Y3InP4 (Pm-3m)

Y3InP4 was modelled from Y3InN4 (Pm-3m; itself a randomly generated crystal) by replacing N by P.

Method
We optimised the atoms and lattice with plane-wave r2SCAN in VASP, keeping the symmetry. For comparison we relaxed it with PBEsol (GPAW) and the machine-learned potential SevenNet-0.

Computing times, on virtual CPUs of a shared Intel Xeon server
Method | k-points | One run
r2SCAN (VASP) | 7×7×7 | not given
r2SCAN (GPAW) | 7×7×7 | 8.1 min on 8 CPUs
PBEsol (GPAW) | 7×7×7 | 3.6 min on 2 CPUs
SCAN (VASP) | 7×7×7 | not given
HSEsol (VASP) | 4×4×4 | not given
SevenNet-0 | n/a | under 1 s on 1 CPU
One run is the wall time to compute the 8-atom cell from scratch, at fixed geometry with those k-points, plus any analysis of its bands, orbitals and charges, which differs between methods.

The formation energy's elemental references include orthorhombic P. The density of states is a broadened average over interpolated bands, and can be 20% or more from the value at the Fermi level itself.

Structure
The crystal is cubic (Pm-3m). Its primitive cell in fractional coordinates:
a, b, c = 5.664, 5.664, 5.664 Å; α, β, γ = 90°, 90°, 90°
P 0 0.5 0.5
P 0.5 0.5 0
P 0 0 0
P 0.5 0 0.5
Y 0.5 0 0
Y 0 0.5 0
Y 0 0 0.5
In 0.5 0.5 0.5

Properties
Method | Formation energy (eV/atom) | Volume per atom (Å³) | Bulk modulus (GPa) | Density of states within 0.4 eV of E_F (states/eV per atom)
r2SCAN | −1.372 | 22.72 | n/a | 0.18
PBEsol | −1.204 | 21.90 | n/a | 0.23
SevenNet-0 | −1.247 | 22.86 | 89 | n/a

It has no band gap in r2SCAN, and the states at the Fermi level are mainly P p.

Stability
At 0 K, SevenNet-0 finds no imaginary vibration in a supercell of 64 atoms.